Relaxed structures from a DFT study of an O vacancy near the interface of amorphous Al2O3 on β-Ga2O3(-201)

They can include metastable forms and reference structures, such as a clean host or a free molecule. Learned potentials proposed many of the starting structures, and made any amorphous part.

A periodic cell (Al48Ga60O161, charge +2), relaxed in r2SCAN:
269
Lattice="10.5862 0 0 0.3246 10.5813 0 0 0 25.3893" pbc="T T T"
Al 0.43 9.992 0.05
Ga 5.961 8.684 0.128
Ga 3.655 6.664 0.274
Ga 7.77 0.191 0.371
Ga 9.82 2.272 0.422
Ga 1.649 4.257 0.532
O 3.353 4.858 0.822
O 5.431 6.954 0.77
O 7.605 9.098 0.997
O 0.946 2.682 1.103
O 0.395 5.579 1.093
O 4.761 9.992 1.081
O 9.537 0.496 1.171
O 6.612 1.485 1.232
O 6.183 4.056 1.159
O 8.368 6.218 1.204
O 3.857 1.932 1.268
O 2.588 7.737 1.288
O 10.471 8.536 1.303
O 1.821 10.473 1.325
O 8.806 3.431 1.46
Ga 4.317 3.78 2.115
Ga 6.434 5.918 2.051
Ga 8.657 8.065 2.204
Ga 3.191 9.309 2.18
Ga 2.052 1.621 2.265
Ga 1.024 7.23 2.277
Ga 5.043 0.826 2.452
Ga 7.25 2.932 2.488
Ga 9.356 4.988 2.517
Ga 10.813 10.137 2.645
O 4.91 5.338 3.124
O 2.731 3.24 3.163
O 7.086 7.402 3.159
O 3.298 0.394 3.31
O 5.49 2.551 3.344
O 9.884 6.75 3.277
O 7.633 4.676 3.37
O 2.064 6.053 3.429
O 4.27 8.21 3.411
O 1.47 8.859 3.413
O 0.594 1.103 3.49
O 9.232 9.475 3.454
O 6.442 10.276 3.498
O 8.302 1.788 3.596
O 10.51 3.957 3.58
Ga 3.768 6.522 3.977
Ga 5.961 8.565 4.033
Ga 1.643 4.388 4.093
Ga 7.773 0.128 4.166
Ga 9.983 2.295 4.16
Ga 3.19 0.515 5.177
Ga 5.376 2.65 5.214
Ga 7.552 4.773 5.228
Ga 9.752 6.884 5.153
Ga 1.377 8.953 5.261
O 4.895 0.955 5.718
O 9.261 5.205 5.735
O 0.852 7.274 5.748
O 7.074 3.083 5.76
O 3.066 9.423 5.756
O 4.215 3.843 5.942
O 1.489 4.49 5.95
O 6.396 5.966 5.947
O 3.661 6.606 5.875
O 8.597 8.059 5.944
O 5.852 8.714 5.908
O 7.675 0.263 6.003
O 2.055 1.716 5.961
O 9.864 2.394 6.005
O 10.784 10.167 5.973
Ga 4.847 5.378 6.947
Ga 0.498 1.13 6.978
Ga 8.1 2.025 7.026
Ga 2.675 3.248 6.975
Ga 10.285 4.138 6.999
Ga 1.897 6.227 6.971
Ga 7.048 7.487 6.957
Ga 4.095 8.345 6.956
Ga 9.228 9.585 6.98
Ga 6.25 10.48 6.986
O 9.314 0.765 7.998
O 6.539 1.441 8.017
O 0.921 2.89 7.996
O 8.732 3.563 8.026
O 3.107 5.01 7.997
O 0.35 5.65 8.014
O 5.277 7.11 7.983
O 2.529 7.768 7.965
O 7.457 9.218 7.987
O 4.713 9.883 7.987
O 1.535 0.057 8.21
O 3.714 2.187 8.213
O 5.884 4.317 8.219
O 8.079 6.419 8.211
O 10.264 8.518 8.215
Ga 3.233 0.498 8.753
Ga 5.393 2.643 8.792
Ga 7.573 4.756 8.797
Ga 9.775 6.84 8.782
Ga 1.379 8.951 8.76
Ga 9.207 0.873 9.847
Ga 0.808 3.003 9.85
Ga 5.191 7.197 9.846
Ga 7.362 9.317 9.843
Ga 2.993 5.108 9.861
O 0.313 1.321 10.41
O 2.499 3.434 10.438
O 6.874 7.645 10.434
O 9.044 9.777 10.421
O 4.677 5.541 10.465
O 3.132 0.594 10.617
O 8.042 2.071 10.612
O 10.243 4.197 10.639
O 4.019 8.367 10.627
O 1.273 9.049 10.621
O 6.196 10.52 10.599
O 5.281 2.75 10.668
O 7.483 4.862 10.668
O 1.845 6.288 10.673
O 9.681 6.953 10.652
Ga 1.371 0.225 11.596
Ga 6.489 1.48 11.604
Ga 8.675 3.617 11.617
Ga 10.102 8.69 11.633
Ga 4.654 9.92 11.591
Ga 3.54 2.371 11.676
Ga 5.691 4.488 11.726
Ga 0.275 5.724 11.673
Ga 7.907 6.582 11.7
Ga 2.474 7.809 11.659
O 1.998 1.745 12.64
O 2.904 9.555 12.64
O 10.73 10.23 12.62
O 4.756 1.112 12.685
O 6.933 3.242 12.701
O 6.349 6.009 12.721
O 8.556 8.119 12.667
O 7.508 0.41 12.835
O 9.708 2.539 12.809
O 4.129 3.911 12.766
O 9.137 5.375 12.767
O 0.714 7.495 12.751
O 5.678 8.848 12.841
O 1.298 4.652 12.901
O 3.459 6.777 13.026
Ga 9.226 0.848 13.288
Ga 0.82 2.948 13.339
Ga 7.374 9.295 13.366
Ga 5.182 7.198 13.484
Ga 2.938 5.102 13.556
Al 2.839 9.672 14.391
Al 4.724 1.121 14.461
Al 6.945 3.318 14.472
Al 0.587 7.627 14.54
Al 9.158 5.439 14.582
O 4.492 10.087 14.937
O 6.324 1.725 15.01
O 8.565 3.8 15.027
O 1.327 0.162 15.115
O 9.108 0.942 15.138
O 0.205 5.973 15.084
O 2.205 8.184 15.115
O 0.766 2.85 15.18
O 5.764 4.475 15.206
O 7.283 9.438 15.224
O 3.561 2.23 15.25
O 5.361 7.281 15.346
O 10.014 8.722 15.34
O 8.05 6.605 15.363
O 2.837 4.889 15.463
Al 1.894 1.647 15.913
Al 4.215 3.789 15.864
Al 7.359 0.59 16.034
Al 6.493 6.009 16.009
Al 9.694 2.685 16.139
Al 5.594 8.994 16.144
Al 10.531 10.311 16.105
Al 8.505 8.248 16.376
Al 1.202 5.187 16.466
Al 2.392 8.288 16.896
O 10.272 4.22 17.037
O 5.722 0.094 17.073
O 0.177 1.327 17.078
O 8.126 2.154 17.106
O 8.793 10.142 17.161
O 1.541 6.802 17.322
O 6.772 8.03 17.314
O 3.983 9.042 17.252
O 1.055 9.385 17.423
O 2.676 1.024 17.468
O 7.038 5.114 17.486
O 4.528 3.683 17.572
O 9.366 7.237 17.688
Al 4.159 0.153 17.885
O 1.817 4.31 18.1
Al 1.174 0.355 18.174
Al 7.476 3.426 18.193
Al 8.361 5.952 18.419
Al 3.434 4.506 18.552
Al 7.957 0.57 18.663
Al 0.38 7.541 18.654
Al 10.62 4.195 18.815
O 8.746 4.314 19.073
Al 6.672 8.354 19.066
O 6.834 2.018 19.151
O 10.702 5.911 19.58
O 2.107 7.965 19.62
O 7.592 9.74 19.634
O 4.428 0.635 19.653
O 4.022 5.65 19.692
O 7.499 6.877 19.683
O 4.951 8.484 19.698
O 1.359 0.102 19.847
O 9.278 0.698 19.776
O 10.321 8.642 19.946
O 0.357 2.904 20.01
Al 3.622 7.333 20.128
Al 5.524 1.992 20.287
Al 0.183 1.133 20.658
Al 9.083 9.711 20.835
Al 4.469 9.864 20.814
O 5.451 3.678 20.865
Al 1.279 9.09 20.885
Al 4.89 5.35 21.343
Al 10.738 6.149 21.316
Al 7.883 6.653 21.382
Al 0.531 3.29 21.713
O 4.047 6.958 21.799
O 2.975 9.519 21.774
O 9.113 5.444 21.87
O 8.603 8.171 21.916
O 10.655 10.382 21.866
O 5.464 1.485 21.989
O 1.489 1.881 22.026
O 1.24 4.866 21.972
O 6.321 6.261 22.019
O 0.912 7.558 22.041
O 5.629 9.377 22.054
O 7.891 0.194 22.222
O 9.571 2.615 22.348
Al 6.252 0.101 22.769
Al 5.407 3.144 22.792
O 4.144 4.47 22.755
Al 5.46 7.708 22.824
Al 8.677 4.017 23.004
Al 9.312 0.791 23.201
Al 2.525 4.838 23.236
O 6.992 3.777 23.449
Al 3.12 9.472 23.578
Al 8.633 8.344 23.693
Al 1.752 1.731 23.755
Al 1.006 7.479 23.787
O 6.923 7.977 23.967
O 3.076 0.578 24.122
O 1.947 3.461 24.177
O 9.89 7.145 24.248
O 4.301 8.253 24.179
O 2.218 6.251 24.25
O 1.536 9.062 24.281
O 9.389 9.822 24.345
O 0.208 1.093 24.376
O 5.168 2.439 24.424
O 9.583 4.346 24.45
O 6.271 10.546 24.509
O 8.237 1.78 24.655
Al 4.497 0.962 25.208
Al 6.729 2.922 25.152
Al 9.575 5.809 25.36

A periodic cell (Al48Ga60O161, charge +2), relaxed in r2SCAN:
269
Lattice="10.5862 0 0 0.3246 10.5813 0 0 0 25.3893" pbc="T T T"
Al 0.401 9.98 0.044
Ga 5.942 8.668 0.109
Ga 3.635 6.66 0.238
Ga 7.753 0.173 0.371
Ga 9.803 2.268 0.41
Ga 1.634 4.253 0.502
O 3.335 4.855 0.82
O 5.409 6.946 0.772
O 7.578 9.083 0.999
O 0.932 2.683 1.105
O 0.373 5.568 1.095
O 4.737 9.97 1.077
O 9.516 0.486 1.181
O 6.586 1.461 1.236
O 6.166 4.036 1.156
O 8.345 6.201 1.208
O 3.838 1.917 1.262
O 2.577 7.719 1.285
O 10.451 8.522 1.305
O 1.803 10.462 1.324
O 8.804 3.409 1.484
Ga 6.42 5.911 2.039
Ga 4.303 3.772 2.098
Ga 8.643 8.054 2.196
Ga 3.179 9.297 2.162
Ga 2.04 1.614 2.251
Ga 1.009 7.215 2.259
Ga 5.035 0.81 2.433
Ga 7.238 2.918 2.477
Ga 9.348 4.972 2.51
Ga 10.802 10.129 2.637
O 4.904 5.325 3.12
O 2.729 3.225 3.166
O 7.078 7.388 3.162
O 3.291 0.383 3.305
O 5.483 2.537 3.336
O 9.873 6.737 3.273
O 7.626 4.663 3.371
O 2.048 6.05 3.431
O 4.257 8.209 3.412
O 1.461 8.849 3.405
O 0.588 1.092 3.492
O 9.225 9.458 3.457
O 6.428 10.27 3.503
O 8.285 1.782 3.608
O 10.496 3.954 3.593
Ga 3.759 6.516 3.949
Ga 5.952 8.555 4.023
Ga 9.973 2.284 4.147
Ga 1.635 4.377 4.072
Ga 7.766 0.114 4.155
Ga 9.751 6.883 5.138
Ga 3.2 0.501 5.163
Ga 5.391 2.636 5.194
Ga 7.569 4.765 5.22
Ga 1.379 8.957 5.242
O 4.897 0.952 5.726
O 0.848 7.283 5.746
O 7.077 3.084 5.771
O 9.27 5.21 5.753
O 3.064 9.418 5.768
O 4.234 3.833 5.925
O 1.495 4.487 5.936
O 6.42 5.967 5.942
O 3.668 6.607 5.86
O 8.607 8.056 5.946
O 5.857 8.709 5.906
O 7.686 0.254 5.997
O 2.064 1.702 5.955
O 9.873 2.391 6.002
O 10.793 10.165 5.973
Ga 2.689 3.23 6.935
Ga 4.874 5.376 6.905
Ga 1.904 6.233 6.926
Ga 0.506 1.127 6.973
Ga 8.121 2.019 7.013
Ga 10.303 4.138 6.996
Ga 7.062 7.487 6.956
Ga 4.106 8.34 6.952
Ga 9.239 9.583 6.971
Ga 6.264 10.47 6.974
O 3.129 5.01 7.927
O 9.334 0.764 7.995
O 6.566 1.426 8.006
O 0.94 2.897 7.994
O 8.751 3.559 8.028
O 0.391 5.648 8.035
O 5.287 7.109 7.979
O 2.542 7.74 7.988
O 7.472 9.213 7.986
O 4.726 9.879 7.985
O 1.55 0.058 8.209
O 3.724 2.198 8.211
O 5.893 4.327 8.217
O 8.098 6.418 8.215
O 10.279 8.517 8.209
Ga 3.25 0.501 8.742
Ga 1.393 8.954 8.747
Ga 5.424 2.633 8.754
Ga 7.591 4.753 8.79
Ga 9.793 6.84 8.777
Ga 3.056 5.094 9.732
Ga 9.24 0.877 9.844
Ga 0.817 3.033 9.848
Ga 5.205 7.232 9.841
Ga 7.393 9.323 9.841
O 0.349 1.339 10.394
O 2.522 3.473 10.427
O 6.897 7.648 10.424
O 9.078 9.779 10.409
O 4.689 5.563 10.454
O 3.157 0.612 10.611
O 8.089 2.079 10.621
O 5.342 2.735 10.624
O 4.036 8.412 10.618
O 1.292 9.032 10.617
O 6.229 10.526 10.597
O 10.261 4.225 10.654
O 7.517 4.865 10.668
O 9.738 6.965 10.653
O 2.043 6.144 10.927
Ga 1.385 0.282 11.62
Ga 6.536 1.478 11.602
Ga 3.593 2.337 11.616
Ga 8.714 3.61 11.645
Ga 4.698 9.94 11.607
Ga 5.787 4.471 11.667
Ga 0.207 5.747 11.75
Ga 7.901 6.608 11.726
Ga 2.494 7.934 11.694
Ga 10.115 8.712 11.656
O 2.034 1.807 12.622
O 4.171 3.928 12.618
Ga 2.935 5.234 12.559
O 10.747 10.264 12.604
O 4.785 1.13 12.673
O 6.972 3.253 12.708
O 6.341 6.016 12.698
O 8.558 8.147 12.654
O 2.91 9.62 12.659
O 7.548 0.421 12.83
O 9.773 2.554 12.825
O 9.134 5.41 12.799
O 0.719 7.517 12.783
O 5.705 8.857 12.842
O 1.27 4.696 12.972
O 3.477 6.889 13.032
Ga 9.255 0.875 13.322
Ga 0.876 2.977 13.415
Ga 7.391 9.322 13.398
Ga 5.209 7.207 13.517
Al 2.831 9.71 14.429
Al 4.718 1.164 14.459
Al 6.965 3.35 14.496
Al 9.19 5.464 14.644
Al 0.612 7.615 14.605
O 4.491 10.13 14.931
O 6.319 1.753 14.989
O 8.595 3.823 15.023
O 1.327 0.237 15.104
O 9.109 0.962 15.156
O 3.574 2.3 15.246
O 0.794 2.926 15.242
O 5.784 4.491 15.246
O 0.244 5.964 15.159
O 2.208 8.224 15.16
O 7.282 9.47 15.241
O 5.366 7.321 15.349
O 8.05 6.637 15.358
O 10.017 8.739 15.361
Al 1.908 1.702 15.932
Al 4.331 3.741 16.032
Al 6.495 6.065 16.048
Al 7.344 0.648 16.07
Al 10.514 10.343 16.139
Al 9.67 2.73 16.197
Al 5.579 9.033 16.159
O 3.033 4.905 16.384
Al 8.489 8.272 16.396
Al 1.203 5.2 16.677
Al 2.355 8.329 16.957
O 5.701 0.127 17.066
O 0.136 1.378 17.105
O 8.043 2.215 17.058
O 10.241 4.245 17.11
O 8.764 10.171 17.186
O 6.736 8.042 17.311
O 3.956 9.093 17.257
O 1.442 6.875 17.388
O 1.045 9.471 17.417
O 2.655 1.081 17.476
O 7.023 5.154 17.497
O 9.305 7.257 17.707
O 4.684 3.454 17.754
Al 4.14 0.204 17.887
Al 1.154 0.422 18.196
Al 7.325 3.417 18.2
Al 3.399 4.567 18.26
O 1.699 4.337 18.408
Al 8.374 5.915 18.469
Al 7.891 0.513 18.722
Al 0.295 7.533 18.697
Al 10.534 4.15 18.905
O 8.645 4.245 19.097
Al 6.625 8.303 19.074
O 6.807 1.947 19.164
O 4.041 5.632 19.546
O 10.489 5.93 19.615
O 2.062 7.956 19.625
O 4.377 0.608 19.656
O 7.457 6.841 19.697
O 4.907 8.451 19.687
O 7.541 9.681 19.661
O 9.215 0.647 19.82
O 1.317 0.102 19.86
O 10.286 8.65 19.964
O 0.221 2.839 20.071
Al 3.583 7.269 20.053
Al 5.457 1.996 20.253
Al 0.119 1.095 20.683
Al 4.411 9.823 20.796
O 5.496 3.667 20.875
Al 1.251 9.073 20.891
Al 9.037 9.673 20.861
Al 4.838 5.308 21.247
Al 10.65 6.131 21.351
Al 7.82 6.61 21.396
Al 0.477 3.249 21.745
O 3.976 6.904 21.738
O 2.924 9.502 21.78
O 9.042 5.409 21.92
O 8.574 8.12 21.921
O 10.614 10.355 21.899
O 5.418 1.469 21.969
O 1.45 1.852 22.044
O 1.158 4.842 21.976
O 6.249 6.231 22.009
O 0.863 7.533 22.046
O 5.56 9.346 22.055
O 7.842 0.14 22.251
O 9.522 2.574 22.404
O 4.089 4.433 22.69
Al 6.188 0.079 22.75
Al 5.38 3.137 22.761
Al 5.393 7.662 22.792
Al 8.634 3.986 23.032
Al 9.269 0.769 23.209
Al 2.485 4.82 23.193
O 6.951 3.765 23.475
Al 3.08 9.445 23.571
Al 8.59 8.326 23.69
Al 1.725 1.709 23.761
Al 0.968 7.455 23.786
O 6.876 7.954 23.953
O 3.037 0.545 24.131
O 1.923 3.446 24.166
O 2.174 6.215 24.245
O 4.243 8.193 24.165
O 9.851 7.126 24.254
O 1.502 9.035 24.29
O 0.178 1.075 24.394
O 5.124 2.421 24.407
O 9.355 9.8 24.362
O 9.557 4.307 24.479
O 6.224 10.522 24.5
O 8.199 1.76 24.67
Al 6.681 2.898 25.136
Al 4.462 0.944 25.191
Al 9.549 5.789 25.36

A periodic cell (Al48Ga60O161, charge +1, net moment 1 μB), relaxed in r2SCAN:
269
Lattice="10.5862 0 0 0.3246 10.5813 0 0 0 25.3893" pbc="T T T"
Al 0.467 9.939 0.045
Ga 5.971 8.668 0.126
Ga 3.676 6.653 0.245
Ga 7.83 0.141 0.428
Ga 9.871 2.257 0.352
Ga 1.692 4.22 0.5
O 3.385 4.845 0.821
O 5.453 6.931 0.772
O 7.613 9.061 1.016
O 0.977 2.653 1.096
O 6.211 4.01 1.141
O 0.395 5.505 1.068
O 4.758 9.953 1.099
O 9.592 0.47 1.171
O 8.387 6.135 1.165
O 6.646 1.433 1.252
O 3.876 1.904 1.255
O 2.607 7.696 1.292
O 10.492 8.492 1.312
O 1.848 10.43 1.323
O 8.822 3.386 1.418
Ga 6.464 5.879 2.026
Ga 4.344 3.754 2.099
Ga 8.692 8.02 2.19
Ga 3.21 9.274 2.185
Ga 2.074 1.594 2.251
Ga 1.04 7.192 2.264
Ga 5.064 0.792 2.439
Ga 7.274 2.896 2.477
Ga 9.384 4.946 2.489
Ga 10.84 10.111 2.641
O 4.942 5.307 3.121
O 2.757 3.213 3.16
O 7.12 7.36 3.152
O 3.316 0.378 3.309
O 5.508 2.526 3.334
O 9.898 6.715 3.262
O 7.662 4.638 3.355
O 2.08 6.023 3.423
O 4.294 8.18 3.414
O 1.49 8.831 3.415
O 9.254 9.447 3.45
O 0.624 1.073 3.496
O 6.461 10.247 3.501
O 8.327 1.759 3.592
O 10.527 3.926 3.572
Ga 3.789 6.49 3.966
Ga 5.99 8.53 4.024
Ga 1.661 4.357 4.085
Ga 7.794 0.099 4.164
Ga 10.006 2.264 4.157
Ga 9.755 6.882 5.141
Ga 3.196 0.52 5.171
Ga 5.381 2.649 5.201
Ga 7.559 4.77 5.21
Ga 1.383 8.954 5.261
O 4.902 0.956 5.713
O 7.08 3.08 5.748
O 9.267 5.204 5.725
O 0.855 7.274 5.739
O 3.072 9.427 5.752
O 4.223 3.843 5.937
O 1.495 4.488 5.943
O 6.408 5.965 5.942
O 3.669 6.604 5.867
O 8.608 8.059 5.946
O 5.865 8.71 5.902
O 7.688 0.26 6
O 2.062 1.719 5.965
O 9.871 2.391 6.002
O 10.792 10.169 5.981
Ga 4.855 5.382 6.945
Ga 4.103 8.35 6.947
Ga 0.504 1.136 6.99
Ga 8.107 2.03 7.019
Ga 2.681 3.253 6.98
Ga 10.289 4.144 6.993
Ga 1.902 6.232 6.963
Ga 7.055 7.489 6.962
Ga 9.234 9.59 6.991
Ga 6.258 10.483 6.98
O 9.318 0.777 8.006
O 6.548 1.446 8.009
O 0.92 2.901 7.997
O 8.732 3.573 8.018
O 3.11 5.022 7.989
O 0.351 5.66 8.008
O 5.281 7.123 7.977
O 2.53 7.779 7.959
O 7.462 9.229 7.992
O 4.718 9.891 7.981
O 1.544 0.065 8.216
O 3.726 2.191 8.208
O 5.894 4.322 8.211
O 8.086 6.425 8.216
O 10.273 8.524 8.219
Ga 3.241 0.506 8.762
Ga 5.406 2.648 8.791
Ga 7.577 4.764 8.806
Ga 9.78 6.85 8.793
Ga 1.385 8.961 8.772
Ga 5.174 7.252 9.843
Ga 9.197 0.912 9.86
Ga 0.79 3.045 9.854
Ga 2.984 5.151 9.857
Ga 7.35 9.363 9.854
O 0.307 1.359 10.413
O 2.491 3.47 10.41
O 4.674 5.588 10.442
O 6.862 7.686 10.43
O 9.039 9.81 10.42
O 3.121 0.639 10.623
O 8.038 2.115 10.629
O 10.216 4.242 10.626
O 4.007 8.438 10.615
O 1.259 9.092 10.632
O 6.186 10.573 10.604
O 5.293 2.776 10.655
O 7.469 4.897 10.675
O 1.829 6.34 10.656
O 9.668 6.994 10.659
Ga 1.357 0.278 11.622
Ga 6.48 1.529 11.635
Ga 8.667 3.66 11.649
Ga 4.642 9.984 11.614
Ga 3.532 2.412 11.659
Ga 5.698 4.53 11.711
Ga 0.262 5.766 11.674
Ga 7.891 6.633 11.709
Ga 2.457 7.87 11.654
Ga 10.087 8.735 11.659
O 1.99 1.804 12.647
O 10.713 10.283 12.632
O 4.73 1.171 12.707
O 6.928 3.299 12.735
O 4.13 3.953 12.679
O 6.327 6.063 12.725
O 8.531 8.174 12.672
O 2.88 9.609 12.664
O 7.514 0.454 12.835
O 9.71 2.589 12.833
O 9.121 5.423 12.765
O 0.69 7.536 12.775
O 5.678 8.92 12.835
O 1.295 4.686 12.858
O 3.455 6.846 12.956
Ga 9.218 0.903 13.326
Ga 0.822 3.003 13.38
Ga 7.366 9.356 13.404
Ga 2.966 5.149 13.461
Ga 5.155 7.278 13.455
Al 2.799 9.73 14.429
Al 4.664 1.212 14.503
Al 6.889 3.374 14.528
Al 9.141 5.505 14.581
Al 0.569 7.644 14.582
O 4.454 10.155 14.948
O 6.291 1.755 14.992
O 8.545 3.89 15.061
O 0.189 5.982 15.116
O 1.303 0.237 15.157
O 9.093 0.979 15.168
O 0.739 2.916 15.215
O 5.653 4.498 15.241
O 2.17 8.236 15.157
O 2.874 5.035 15.279
O 8.007 6.675 15.321
O 5.328 7.377 15.311
O 7.267 9.496 15.255
O 3.526 2.295 15.374
O 9.992 8.752 15.385
Al 6.416 6.063 15.897
Al 1.849 1.715 16.013
Al 7.32 0.683 16.087
Al 4.055 3.878 16.11
Al 10.518 10.355 16.141
Al 9.65 2.744 16.185
Al 5.564 9.063 16.16
Al 1.357 5.169 16.439
Al 8.46 8.289 16.396
O 7.984 2.286 17.01
Al 2.342 8.316 16.957
O 5.654 0.139 17.081
O 0.109 1.375 17.119
O 10.489 4.186 17.183
O 8.746 10.204 17.212
O 6.75 8.097 17.34
O 3.944 9.072 17.265
O 6.878 5.256 17.393
O 1.513 6.785 17.352
O 2.677 4.168 17.45
O 1.029 9.449 17.458
O 2.597 1.057 17.575
O 9.298 7.203 17.703
O 5.089 3.436 17.762
Al 4.093 0.169 17.903
Al 7.004 3.411 18.057
Al 1.062 0.419 18.289
Al 8.157 5.985 18.344
Al 0.324 7.441 18.677
Al 7.907 0.477 18.771
Al 3.813 4.132 18.764
Al 10.189 4.152 18.905
O 8.437 4.297 18.972
Al 6.614 8.308 19.104
O 6.829 1.888 19.161
O 10.699 5.772 19.568
O 2.09 7.932 19.629
O 4.382 0.566 19.692
O 4.128 5.596 19.663
O 7.434 6.828 19.72
O 4.901 8.418 19.704
O 7.556 9.65 19.706
O 9.211 0.643 19.876
O 0.392 2.9 19.865
O 10.298 8.582 19.933
O 1.208 0.182 19.963
Al 3.596 7.234 20.113
Al 5.531 1.884 20.29
Al 1.808 3.226 20.835
O 5.456 3.608 20.788
Al 4.409 9.773 20.816
Al 10.551 1.266 20.9
Al 1.234 9.107 20.868
Al 9.072 9.589 20.879
Al 4.945 5.3 21.331
Al 0.264 5.91 21.321
Al 7.946 6.493 21.388
O 1.591 4.746 21.74
O 9.2 5.245 21.827
O 4.07 6.878 21.794
O 2.928 9.452 21.78
O 1.642 1.902 21.929
O 8.638 8.011 21.924
O 10.64 10.249 21.93
O 5.53 1.43 22
O 0.896 7.39 22.022
O 6.365 6.174 22.052
O 5.563 9.311 22.068
O 9.513 2.204 22.225
O 8.184 10.523 22.313
Al 5.509 3.08 22.793
O 4.245 4.394 22.757
Al 5.471 7.633 22.823
Al 6.54 10.578 22.793
Al 8.863 3.722 22.881
Al 9.288 0.64 23.223
Al 2.614 4.778 23.22
O 7.13 3.647 23.395
Al 3.106 9.417 23.575
Al 1.746 1.737 23.675
Al 8.639 8.273 23.683
Al 0.985 7.391 23.761
O 6.918 7.953 23.966
O 3.059 0.542 24.096
O 2.033 3.421 24.178
O 2.212 6.17 24.232
O 9.873 7.027 24.243
O 4.28 8.171 24.183
O 0.245 1.038 24.348
O 1.535 8.968 24.281
O 5.225 2.397 24.424
O 9.69 4.142 24.398
O 9.426 9.719 24.4
O 6.211 10.482 24.524
O 8.25 1.67 24.667
Al 6.796 2.855 25.138
Al 4.477 0.937 25.184
Al 9.576 5.644 25.304
